Relaxed surfaces of Zr2S3 (Fddd)

Miller indices refer to the conventional cell with roughly a = 10.3 Å, b = 7.3 Å, c = 21.9 Å. A slab's termination, or an adsorbate's site, needn't be the most stable one. Unless it was free, the lattice is the bulk crystal's, which may come from another functional.

A (100) slab with H added as an adsorbate (HS24Zr16), relaxed in r2SCAN with the first 20 atoms held:
41
Lattice="7.3044 0 0 -3.6522 10.9294 0 0 0 22.8165" pbc="T T F"
S 2.659 0.995 5.921
S 2.82 4.47 5.921
S 6.413 0.926 6.178
S -0.934 4.539 6.178
S -1.047 8.164 6.286
S 2.873 8.23 6.286
Zr 4.563 2.674 6.521
Zr 0.916 2.791 6.521
Zr 4.539 6.285 6.55
Zr -2.713 10.109 6.55
S 0.993 6.291 8.786
S 0.833 10.103 8.786
Zr 6.353 0.866 8.871
S 0.954 2.727 8.927
S 4.524 2.737 8.927
Zr -0.874 4.598 8.871
Zr -0.765 8.164 8.883
Zr 2.591 8.23 8.883
S 4.544 6.384 8.986
S -2.718 10.01 8.986
S 2.717 0.908 11.339
S 2.753 4.521 11.347
Zr 0.744 2.749 11.417
Zr 4.726 2.677 11.421
Zr 0.85 6.303 11.39
S -0.919 8.191 11.439
S 2.764 8.157 11.396
Zr 0.95 10.038 11.438
S 6.468 0.8 11.532
S -1.008 4.631 11.527
Zr 2.695 0.794 13.77
Zr 2.763 4.558 13.774
Zr 2.682 8.23 13.807
S 1.022 2.734 14.032
S 4.433 2.661 14.037
S 0.917 6.333 14.086
Zr -1.012 8.123 14.1
S 0.867 9.987 14.091
S -2.762 9.961 14.298
S 4.411 6.413 14.436
H -0.57 8.195 15.904

A (100) slab with H added as an adsorbate (HS24Zr16), relaxed in r2SCAN with the first 20 atoms held:
41
Lattice="7.3044 0 0 -3.6522 10.9294 0 0 0 22.8165" pbc="T T F"
S 2.659 0.995 5.921
S 2.82 4.47 5.921
S 6.413 0.926 6.178
S -0.934 4.539 6.178
S -1.047 8.164 6.286
S 2.873 8.23 6.286
Zr 4.563 2.674 6.521
Zr 0.916 2.791 6.521
Zr 4.539 6.285 6.55
Zr -2.713 10.109 6.55
S 0.993 6.291 8.786
S 0.833 10.103 8.786
Zr 6.353 0.866 8.871
S 0.954 2.727 8.927
S 4.524 2.737 8.927
Zr -0.874 4.598 8.871
Zr -0.765 8.164 8.883
Zr 2.591 8.23 8.883
S 4.544 6.384 8.986
S -2.718 10.01 8.986
S 2.727 0.93 11.34
S 2.861 4.516 11.25
Zr 4.73 2.699 11.437
S -0.91 8.145 11.412
S 2.758 8.156 11.392
S 6.486 0.841 11.531
Zr 0.767 2.863 11.458
S -1.09 4.676 11.494
Zr 0.915 6.19 11.537
Zr 0.953 10.028 11.451
H 0.999 4.71 12.744
Zr 2.672 4.674 13.717
Zr 2.728 0.852 13.77
Zr -0.96 8.194 13.826
Zr 2.72 8.29 13.798
S 4.412 2.747 14.01
S 1.034 2.709 14.096
S 0.877 10.044 14.15
S 0.904 6.541 14.321
S 4.445 6.488 14.372
S -2.679 9.969 14.392

A (100) slab with OH added as an adsorbate (HOS24Zr16), relaxed in r2SCAN with the first 20 atoms held:
42
Lattice="7.3044 0 0 -3.6522 10.9294 0 0 0 22.8165" pbc="T T F"
S 2.659 0.995 5.921
S 2.82 4.47 5.921
S 6.413 0.926 6.178
S -0.934 4.539 6.178
S -1.047 8.164 6.286
S 2.873 8.23 6.286
Zr 4.563 2.674 6.521
Zr 0.916 2.791 6.521
Zr 4.539 6.285 6.55
Zr -2.713 10.109 6.55
S 0.993 6.291 8.786
S 0.833 10.103 8.786
Zr 6.353 0.866 8.871
S 0.954 2.727 8.927
S 4.524 2.737 8.927
Zr -0.874 4.598 8.871
Zr -0.765 8.164 8.883
Zr 2.591 8.23 8.883
S 4.544 6.384 8.986
S -2.718 10.01 8.986
S 2.737 0.896 11.331
Zr 4.705 2.708 11.426
Zr 0.911 6.247 11.372
S -0.926 8.16 11.397
S 2.781 8.155 11.39
S 6.471 0.83 11.525
Zr 0.831 2.762 11.471
S -0.965 4.607 11.538
Zr 0.952 10.02 11.45
S 2.771 4.527 11.591
Zr 2.742 0.779 13.77
Zr -0.917 8.181 13.794
Zr 2.758 8.228 13.799
S 1.029 2.645 14.035
S 4.5 2.605 14.047
S 0.952 6.39 14.092
S 0.93 9.981 14.153
Zr 2.826 4.513 14.326
S 4.551 6.468 14.338
S -2.659 9.922 14.413
O 2.62 4.447 16.227
H 2.113 4.279 17.02
